Relaxed structures from a DFT study of an N dangling bond (backed by three Al) near the interface of Al2O3 on Al0.25Ga0.75N(0001)

They can include metastable forms and reference structures, such as a clean host or a free molecule. Learned potentials proposed many of the starting structures, and made any amorphous part.

A periodic cell (Al142Ga112H7N150O158, charge -1), relaxed in HSE06:
569
Lattice="11.037 11.47 0 -11.92 11.47 0 -0.3357 -0.4538 23.5157" pbc="T T T"
N -8.433 12.356 0.016
N 3.047 12.357 0.02
N -6.346 14.65 0.032
N 5.132 14.651 0.049
N 2.527 3.999 0.124
N -0.531 4.796 0.123
N -3.64 5.495 0.076
N 0.8 10.094 0.071
N 2.087 15.471 0.126
N -0.968 16.266 0.131
N -4.081 16.964 0.076
N 0.359 21.562 0.071
N 0.356 1.684 0.211
N 4.705 6.292 0.212
N -4.563 8.591 0.194
N 6.917 8.594 0.192
N -0.086 13.155 0.213
N -3.197 13.869 0.161
N 8.28 13.869 0.161
N 4.265 17.762 0.214
N 1.731 7.083 0.289
N -1.443 7.848 0.332
N -7.536 9.329 0.264
N 3.943 9.331 0.259
N -2.362 10.925 0.343
N 9.112 10.923 0.333
N 6.091 11.634 0.326
N 1.292 18.553 0.292
N -1.882 19.314 0.332
N -5.388 11.632 0.526
Al -6.698 12.881 0.714
Al 4.728 12.93 0.732
Ga -9.727 13.643 0.729
Ga 1.736 13.651 0.73
Ga -4.576 15.177 0.689
Ga 6.904 15.191 0.693
Ga -1.002 3.007 0.757
Ga 1.221 5.254 0.81
Ga -1.912 6.005 0.811
Ga -4.943 6.775 0.787
Ga -8.903 10.628 0.765
Ga 2.561 10.626 0.764
Ga -0.533 11.342 0.817
Ga -1.456 14.471 0.762
Ga -7.597 15.925 0.769
Ga 3.876 15.939 0.773
Ga 0.779 16.728 0.814
Ga -2.354 17.468 0.813
Ga -5.385 18.231 0.783
Ga -0.962 22.811 0.812
Al 3.482 7.574 0.853
Ga 0.348 8.356 0.857
Ga -2.826 9.104 0.904
Ga 8.664 9.093 0.901
Al 5.661 9.835 0.866
Al -5.802 9.895 0.859
Al -3.695 12.171 0.881
Al 7.84 12.189 0.887
Al 3.047 19.054 0.857
Ga -0.087 19.825 0.858
N -0.972 2.971 2.712
N 4.307 4.5 2.73
N -4.959 6.788 2.744
N 6.517 6.801 2.741
N 3.392 7.565 2.741
N -8.934 10.671 2.73
N 2.549 10.67 2.726
N -6.793 12.902 2.702
N 4.725 12.864 2.678
N -9.783 13.643 2.707
N 1.709 13.641 2.707
N -1.402 14.448 2.716
N -4.529 15.198 2.695
N 6.951 15.193 2.694
N 3.868 15.96 2.734
N 2.946 19.025 2.744
N 1.233 5.304 2.764
N -1.872 6.014 2.769
N 0.389 8.308 2.8
N -2.759 9.09 2.825
N 8.719 9.091 2.82
N -5.837 9.843 2.776
N 5.655 9.892 2.753
N -0.524 11.371 2.761
N 10.941 11.371 2.757
N -3.635 12.167 2.789
N 7.795 12.152 2.765
N 0.794 16.774 2.767
N -2.314 17.486 2.77
N -0.055 19.778 2.801
Al -5.423 11.654 3.208
Ga 2.546 3.975 3.344
Al 6.056 11.654 3.34
Al -8.487 12.409 3.343
Al 2.996 12.402 3.339
Ga -6.293 14.664 3.324
Ga 5.191 14.665 3.322
Ga 2.103 15.447 3.348
Ga 0.358 1.7 3.356
Ga -0.534 4.748 3.382
Ga -3.652 5.501 3.359
Ga 4.747 6.285 3.353
Al 1.676 7.046 3.377
Ga -1.418 7.81 3.382
Ga -4.535 8.574 3.41
Ga 6.948 8.578 3.407
Ga -7.614 9.363 3.353
Ga 3.863 9.368 3.35
Ga 0.806 10.117 3.401
Ga -2.316 10.894 3.397
Ga 9.159 10.889 3.394
Ga -0.082 13.169 3.356
Ga -3.186 13.946 3.358
Ga 8.287 13.946 3.356
Ga -0.975 16.219 3.383
Ga -4.096 16.969 3.357
Ga 4.306 17.756 3.354
Al 1.235 18.515 3.379
Ga -1.857 19.277 3.384
Ga 0.366 21.588 3.399
N -5.402 11.649 5.191
N 6.076 11.649 5.243
N 0.307 1.722 5.317
N -2.7 2.475 5.317
N 2.54 3.978 5.301
N -0.554 4.706 5.344
N -3.67 5.542 5.316
N -6.687 6.313 5.316
N 4.791 6.317 5.314
N 1.663 7.036 5.278
N -1.444 7.836 5.338
N -7.65 9.385 5.309
N 3.837 9.388 5.303
N -10.66 10.127 5.348
N 0.825 10.127 5.349
N 9.168 10.839 5.349
N -8.528 12.367 5.265
N 2.961 12.368 5.259
N -0.131 13.193 5.318
N -3.138 13.954 5.324
N -6.278 14.693 5.289
N 5.2 14.683 5.283
N 2.1 15.446 5.303
N -0.995 16.179 5.347
N -4.112 17.018 5.315
N 1.219 18.505 5.28
N -1.889 19.309 5.338
N -4.488 8.557 5.367
N 6.985 8.563 5.36
N -2.303 10.835 5.356
Ga 2.094 2.192 5.945
Al -0.977 2.958 5.947
Ga -4.067 3.733 5.917
Ga 4.317 4.506 5.891
Ga 1.221 5.253 5.949
Ga -1.877 6.026 5.921
Al -4.951 6.807 5.91
Al 6.527 6.806 5.909
Ga -8.052 7.584 5.915
Ga 3.427 7.582 5.915
Ga 0.345 8.327 5.936
Al -2.746 9.085 5.93
Al 8.732 9.086 5.931
Ga -5.846 9.882 5.884
Ga 5.629 9.869 5.913
Al -8.932 10.632 5.925
Al 2.549 10.632 5.925
Ga -3.65 12.148 5.895
Ga 7.841 12.15 5.924
Ga -6.737 12.89 5.87
Ga 4.731 12.9 5.901
Ga 1.651 13.663 5.945
Al -1.42 14.428 5.947
Ga -4.508 15.205 5.916
Ga 3.875 15.978 5.891
Ga -2.319 17.496 5.921
Ga -0.097 19.798 5.936
Ga -0.092 -0.08 5.962
Ga -0.535 11.389 5.962
Ga 0.778 16.724 5.951
N 4.267 4.499 7.835
N -4.947 6.805 7.8
N 6.532 6.809 7.8
N -2.725 9.098 7.83
N 8.752 9.1 7.829
N -5.894 9.88 7.848
N -8.915 10.608 7.828
N 2.567 10.608 7.828
N -6.76 12.915 7.839
N 3.827 15.965 7.834
N -0.059 -0.049 7.922
N 2.056 2.23 7.926
N -0.981 2.906 7.86
N -4.042 3.7 7.872
N 1.25 5.228 7.928
N -1.861 6.012 7.865
N -8.047 7.622 7.872
N 3.432 7.624 7.871
N 0.348 8.316 7.887
N 5.585 9.878 7.863
N -0.498 11.421 7.923
N -3.639 12.176 7.872
N 7.842 12.176 7.886
N 4.717 12.916 7.854
N 1.617 13.698 7.926
N -1.42 14.377 7.861
N -4.484 15.174 7.873
N 0.809 16.697 7.93
N -2.303 17.483 7.865
N -0.095 19.786 7.888
Ga -6.721 6.299 8.412
Ga 4.757 6.299 8.413
Ga -4.521 8.623 8.427
Ga 6.96 8.619 8.438
Al -3.174 13.917 8.45
Ga -6.295 14.702 8.429
Ga 5.184 14.706 8.438
Al 0.33 1.691 8.542
Al -2.731 2.45 8.458
Al 2.571 3.971 8.478
Ga -0.572 4.72 8.503
Ga -3.638 5.524 8.465
Ga 1.678 7.054 8.505
Ga -1.422 7.795 8.502
Al -7.619 9.381 8.459
Al 3.856 9.379 8.468
Ga -10.669 10.096 8.534
Ga 0.808 10.096 8.534
Ga -2.288 10.889 8.489
Ga 9.194 10.887 8.499
Ga -5.42 11.663 8.488
Ga 6.058 11.663 8.501
Ga -8.521 12.394 8.5
Ga 2.953 12.393 8.509
Al -0.112 13.16 8.541
Al 2.13 15.441 8.478
Ga -1.014 16.189 8.503
Ga -4.08 16.993 8.466
Ga 1.238 18.525 8.505
Ga -1.863 19.264 8.504
N -2.702 2.472 10.343
N -6.709 6.278 10.334
N 4.77 6.28 10.335
N -3.143 13.941 10.337
N 2.652 3.982 10.391
N -3.667 5.537 10.416
N -4.541 8.701 10.366
N 6.939 8.7 10.374
N -7.623 9.416 10.36
N 3.855 9.415 10.366
N -2.263 10.884 10.442
N 9.215 10.884 10.447
N -6.318 14.741 10.371
N 5.162 14.741 10.376
N 2.211 15.451 10.391
N -4.109 17.008 10.417
N 0.304 1.683 10.495
N -0.603 4.7 10.476
N 1.695 7.029 10.482
N -1.416 7.76 10.451
N -10.628 10.044 10.502
N 0.852 10.044 10.501
N -5.459 11.678 10.456
N 6.02 11.677 10.464
N -8.552 12.363 10.476
N 2.926 12.362 10.48
N -0.138 13.153 10.495
N -1.045 16.17 10.476
N 1.253 18.499 10.481
N -1.858 19.231 10.453
Ga -4.074 3.717 10.915
Ga 1.234 5.201 10.889
Ga -4.517 15.185 10.91
Ga 0.792 16.671 10.888
Al -1.021 2.934 11.04
Al 4.385 4.561 10.983
Ga -4.974 6.87 10.953
Ga 6.505 6.868 10.959
Ga -7.981 7.6 10.966
Ga 3.497 7.598 10.97
Ga -2.732 9.109 10.993
Ga 8.748 9.108 10.999
Al -5.885 9.911 10.982
Al 5.594 9.909 10.987
Ga -3.639 12.159 11.047
Ga -6.796 12.984 11.021
Ga 4.682 12.984 11.026
Al -1.464 14.403 11.038
Al 3.942 16.032 10.984
Ga 2.087 2.231 11.063
Ga 0.34 8.255 11.143
Al -8.923 10.602 11.106
Al 2.553 10.601 11.109
Ga 7.841 12.16 11.054
Ga 1.642 13.701 11.064
Ga -0.1 19.726 11.144
Ga -1.94 6.012 11.169
Ga -11.977 11.287 11.181
Ga -0.502 11.286 11.179
Ga -2.382 17.481 11.171
H -3.6 12.189 12.587
H 7.878 12.19 12.594
O 1.156 4.99 12.72
O -4.871 7.353 12.717
O 6.607 7.352 12.723
O -6.146 9.91 12.724
O 5.333 9.909 12.728
O -4.586 14.836 12.746
O 6.893 14.836 12.748
O 0.713 16.46 12.718
O -7.595 7.483 12.768
O 3.884 7.481 12.772
O -2.402 8.959 12.817
O -7.181 13.493 12.843
O 4.297 13.49 12.846
O -7.182 16.231 12.751
O 4.294 16.229 12.751
O -2.844 20.429 12.822
O -1.073 2.977 12.867
O -8.885 10.786 12.904
O 2.592 10.786 12.906
O -1.517 14.447 12.866
O 1.88 2.43 12.988
O -2.472 6.112 13.005
O 0.24 7.873 13.047
O -0.238 10.724 12.987
O 1.437 13.899 12.988
O -2.913 17.583 13.007
O -0.203 19.343 13.048
O -0.68 22.197 12.988
Al -3.314 7.648 13.553
Al -6.227 14.851 13.627
Al 5.25 14.851 13.627
Al -3.754 19.118 13.558
Al -2.723 2.848 13.747
Al 0.512 3.562 13.666
Al -6.149 8.296 13.69
Al 5.329 8.295 13.694
Al -3.166 14.319 13.748
Al 0.068 15.032 13.664
Al 3.999 6.041 13.796
Al 0.838 6.37 13.786
Al -7.312 10.735 13.834
Al 4.165 10.736 13.835
Al 3.557 17.514 13.792
Al 0.396 17.839 13.785
Al -0.899 9.191 13.943
Al -1.337 20.664 13.946
Al -8.591 13.629 13.983
Al 2.885 13.628 13.983
Al 1.141 11.149 14.188
Al -10.337 11.153 14.189
O -0.365 5.353 14.594
O 2.415 6.17 14.646
O -3.225 12.747 14.619
O 8.253 12.747 14.619
O -0.806 16.822 14.595
O 1.974 17.638 14.643
O -4.503 8.561 14.748
Al -2.145 5.705 14.794
O 6.974 8.562 14.753
O -6.372 11.872 14.815
O 5.11 11.869 14.816
O -7.762 14.994 14.848
O 3.715 14.99 14.847
Al -2.586 17.175 14.797
O -6.365 6.779 14.904
O 5.111 6.781 14.911
O -7.224 9.306 14.867
O 4.25 9.307 14.867
O -2.453 3.954 15.047
O -1.879 7.601 14.985
O -8.815 12.153 14.989
O 2.668 12.151 14.99
O -2.895 15.425 15.048
O -2.323 19.072 14.988
O 0.443 0.8 15.063
O 0.751 9.646 15.123
O -1.994 10.194 15.112
O 9.484 10.195 15.113
O 0.005 12.267 15.063
O -5.22 14.379 15.082
O 6.257 14.378 15.082
O 0.305 21.118 15.122
Al -1.747 11.917 15.257
Al 9.731 11.917 15.258
O 0.843 3.351 15.398
Al -4.869 12.551 15.436
Al 6.611 12.552 15.435
O 0.404 14.82 15.396
O -3.954 5.849 15.529
O -4.396 17.321 15.534
Al -3.462 9.539 15.837
Al 8.017 9.539 15.838
Al -4.962 7.239 16.002
Al 6.516 7.239 16.007
Al -3.974 4.137 16.181
Al -4.416 15.607 16.185
Al -0.118 4.74 16.327
Al -0.557 16.21 16.328
Al 2.361 6.345 16.418
O -4.2 11.007 16.4
O 7.279 11.007 16.404
Al -7.4 12.22 16.359
Al 4.081 12.221 16.356
Al 1.92 17.818 16.415
Al 0.551 1.93 16.557
Al -7.445 9.027 16.559
Al 4.032 9.027 16.557
Al 0.112 13.399 16.556
Al -7.561 15.324 16.594
Al 3.914 15.326 16.589
O -8.963 8.1 16.716
O 2.517 8.098 16.726
O -1.169 1.288 16.775
O -1.73 5.688 16.812
Al 0.99 9.105 16.773
O -1.605 12.758 16.773
O -2.169 17.16 16.814
Al 0.549 20.578 16.773
O 0.744 6.141 16.86
Al -1.831 7.469 16.911
O 0.304 17.612 16.858
Al -2.272 18.94 16.913
O -3.489 8.168 16.971
O -5.759 12.797 17.035
O 5.719 12.799 17.034
O -3.93 19.641 16.978
O -8.099 13.73 17.137
O 3.383 13.73 17.138
O -6.166 7.938 17.214
O 5.313 7.947 17.222
O -5.983 15.881 17.237
O 5.493 15.879 17.231
O 3.273 5.111 17.284
O -0.672 8.775 17.301
O -7.524 10.658 17.295
O 3.956 10.659 17.298
O 2.828 16.579 17.283
O -1.114 20.247 17.3
O -0.207 3.413 17.552
O -0.639 14.88 17.551
O -2.985 3.703 17.664
O -3.42 15.173 17.664
Al -4.75 11.745 17.93
Al 6.729 11.749 17.928
Al -1.865 2.385 17.952
O -10.42 12.795 17.992
O 1.072 12.792 17.993
Al -2.304 13.852 17.953
O -9.918 9.802 18.36
O 1.562 9.803 18.361
Al -2.399 5.244 18.56
O -3.426 12.57 18.639
O 8.05 12.571 18.646
Al -2.838 16.713 18.56
Al -8.647 13.711 18.823
Al 2.828 13.705 18.817
O -1.756 7.107 18.855
Al -6.414 7.581 18.94
Al 5.063 7.587 18.945
O -2.194 18.582 18.858
Al -1.201 9.216 18.975
Al -1.635 20.684 18.977
O -5.575 10.695 19.083
O 5.903 10.704 19.088
Al -10.394 11.388 19.1
Al 1.078 11.385 19.102
Al -6.033 16.016 19.066
Al 5.446 16.015 19.055
O 2.099 3.593 19.21
Al 2.927 5.217 19.248
O -7.744 8.723 19.238
O -2.8 10.017 19.194
O 8.683 10.016 19.219
Al -7.399 10.566 19.223
Al 4.082 10.569 19.217
O -0.635 10.927 19.186
O 1.665 15.061 19.215
Al 2.483 16.691 19.247
O -1.075 22.397 19.183
Al 0.274 3.366 19.337
O 4.644 5.925 19.297
O 3.735 8.733 19.261
Al -0.167 14.838 19.339
O 4.204 17.386 19.295
O 1.681 6.563 19.356
O 1.24 18.032 19.356
O -0.927 2.066 19.482
O -0.838 4.843 19.495
Al 1.937 8.366 19.529
O -8.529 11.999 19.455
O 2.955 11.995 19.47
O -1.363 13.533 19.479
O -7.153 14.681 19.53
O 4.345 14.661 19.534
O -1.271 16.317 19.485
Al 1.503 19.837 19.532
O -3.952 5.111 19.577
Al -2.08 11.862 19.572
Al 9.405 11.864 19.569
O -4.39 16.588 19.575
Al -0.191 6.574 19.696
Al -4.368 9.594 19.728
Al 7.108 9.604 19.732
Al -0.628 18.044 19.695
O -4.993 8.006 19.804
O 6.485 8.017 19.813
O 0.111 8.426 19.953
O -0.326 19.896 19.957
O -10.341 11.124 21.018
O 1.141 11.124 21.019
O 0.541 3.533 21.22
O 3.037 5.04 21.178
O -7.529 10.517 21.158
O 3.976 10.529 21.192
O 6.267 13.476 21.231
O -5.188 13.555 21.179
O 0.103 15.006 21.221
O 2.602 16.508 21.176
O -9.432 8.582 21.349
O 2.038 8.591 21.347
O -2.642 11.997 21.291
O 8.84 11.996 21.293
O -8.523 13.671 21.423
O 2.959 13.672 21.431
Al -6.698 14.333 21.444
Al 4.778 14.329 21.426
O -6.139 16.169 21.419
O 5.342 16.151 21.427
O -2.55 3.766 21.483
Al -3.897 5.045 21.522
O -0.679 6.289 21.458
O -4.222 9.646 21.486
O 7.231 9.672 21.502
O -2.977 15.244 21.486
Al -4.336 16.505 21.519
O -1.114 17.754 21.458
O -3.469 6.837 21.609
O -6.666 7.559 21.599
O 4.811 7.561 21.602
O -1.46 9.205 21.627
Al 0.462 9.522 21.636
Al -8.738 11.84 21.56
Al 2.735 11.845 21.554
O -3.91 18.31 21.61
O -1.902 20.664 21.627
Al 0.037 20.989 21.637
Al -0.893 4.467 21.722
Al -1.33 15.935 21.734
Al 2.235 3.552 21.756
Al -4.862 7.994 21.771
Al 6.616 7.988 21.762
Al -3.599 13.509 21.788
Al 7.883 13.509 21.781
Al 1.795 15.027 21.757
Al 4.456 5.816 21.861
Al -7.809 8.932 21.921
Al 3.659 8.923 21.908
Al 4.019 17.287 21.864
Al -1.864 7.467 22.021
Al -2.752 10.401 22.046
Al 8.744 10.392 22.029
Al -2.299 18.926 22.02
H 0.016 1.207 22.708
H -0.433 12.678 22.71
H 1.364 6.653 22.786
H 5.785 11.161 22.818
H 0.929 18.126 22.789
